Relaxed surfaces of Li2PtCl6 (P-31m)

Miller indices refer to the conventional cell with roughly a = 6.3 Å, c = 6.2 Å. A slab's termination, or an adsorbate's site, needn't be the most stable one. Unless it was free, the lattice is the bulk crystal's, which may come from another functional.

A (0001) slab (18 Cl, 6 Li and 3 Pt atoms), relaxed in r2SCAN+rVV10:
27
Lattice="6.1818 0 0 -3.0909 5.3536 0 0 0 28.8962" pbc="T T F"
Cl 4.273 0 7.238
Cl 0.954 1.653 7.238
Cl -2.137 3.701 7.238
Pt 0 0 8.581
Li 3.091 1.785 8.577
Li 0 3.569 8.577
Cl 1.916 0 9.917
Cl -0.958 1.66 9.917
Cl 2.133 3.694 9.917
Cl 4.266 0 13.111
Cl 0.958 1.659 13.111
Cl -2.133 3.695 13.111
Pt 0 0 14.448
Li 3.091 1.785 14.448
Li 0 3.569 14.448
Cl 1.916 0 15.785
Cl -0.958 1.659 15.785
Cl 2.133 3.695 15.785
Cl 4.265 0 18.98
Cl 0.958 1.66 18.98
Cl -2.133 3.694 18.98
Pt 0 0 20.316
Li 3.091 1.785 20.32
Li 0 3.569 20.32
Cl 1.909 0 21.659
Cl -0.954 1.653 21.659
Cl 2.137 3.701 21.659

A (10-12) slab (24 Cl, 8 Li and 4 Pt atoms), relaxed in r2SCAN+rVV10:
36
Lattice="6.1818 0 0 0 12.2699 0 0 0 26.0296" pbc="T T F"
Cl 1.077 0.915 7.257
Cl 4.35 11.642 7.928
Li 3.127 1.358 8.46
Cl 1.019 10.237 8.778
Pt 0.032 0.058 9.155
Cl 5.177 2.12 9.484
Cl 4.069 8.388 9.731
Li 3.122 10.716 10.006
Cl 1.905 0.69 10.4
Cl 1.198 6.947 10.53
Li 0.022 9.177 10.842
Cl 5.216 11.48 11.099
Cl 4.057 5.489 11.333
Pt 3.11 7.592 11.705
Cl 2.159 9.691 12.084
Cl 0.942 3.727 12.352
Li 0.01 6.043 12.577
Cl 5.022 8.242 12.877
Cl 4.25 2.282 13.152
Li 3.081 4.481 13.452
Cl 2.149 6.798 13.678
Cl 0.932 0.834 13.946
Pt 6.163 2.932 14.325
Cl 5.215 5.035 14.696
Cl 4.057 11.314 14.93
Li 3.069 1.348 15.188
Cl 1.893 3.577 15.499
Cl 1.186 9.834 15.629
Li 6.15 12.079 16.023
Cl 5.203 2.136 16.298
Cl 4.096 8.404 16.546
Pt 3.058 10.466 16.875
Cl 2.072 0.288 17.252
Li 6.145 9.167 17.569
Cl 4.923 11.153 18.102
Cl 2.014 9.61 18.772

A (0001) slab (24 Cl, 8 Li and 4 Pt atoms), relaxed in r2SCAN+rVV10 with the first 12 atoms held:
36
Lattice="6.1818 0 0 -3.0909 5.3536 0 0 0 34.8884" pbc="T T F"
Pt 0 0 14.448
Li 3.091 1.785 14.448
Li 0 3.569 14.448
Cl 1.912 0 15.794
Cl -0.956 1.656 15.794
Cl 2.135 3.698 15.794
Cl 4.27 0 19.094
Cl 0.956 1.656 19.094
Cl -2.135 3.698 19.094
Pt 0 0 20.44
Li 3.091 1.785 20.44
Li 0 3.569 20.44
Cl 4.273 0 7.238
Cl 0.954 1.653 7.238
Cl -2.137 3.701 7.238
Pt 0 0 8.581
Li 3.091 1.785 8.577
Li 0 3.569 8.577
Cl 1.916 0 9.917
Cl -0.958 1.66 9.917
Cl 2.133 3.694 9.917
Cl 4.266 0 13.111
Cl 0.958 1.659 13.111
Cl -2.133 3.695 13.111
Cl 1.916 0 21.777
Cl -0.958 1.659 21.777
Cl 2.133 3.695 21.777
Cl 4.265 0 24.972
Cl 0.958 1.66 24.972
Cl -2.133 3.694 24.972
Pt 0 0 26.308
Li 3.091 1.785 26.312
Li 0 3.569 26.312
Cl 1.909 0 27.651
Cl -0.954 1.653 27.651
Cl 2.137 3.701 27.651
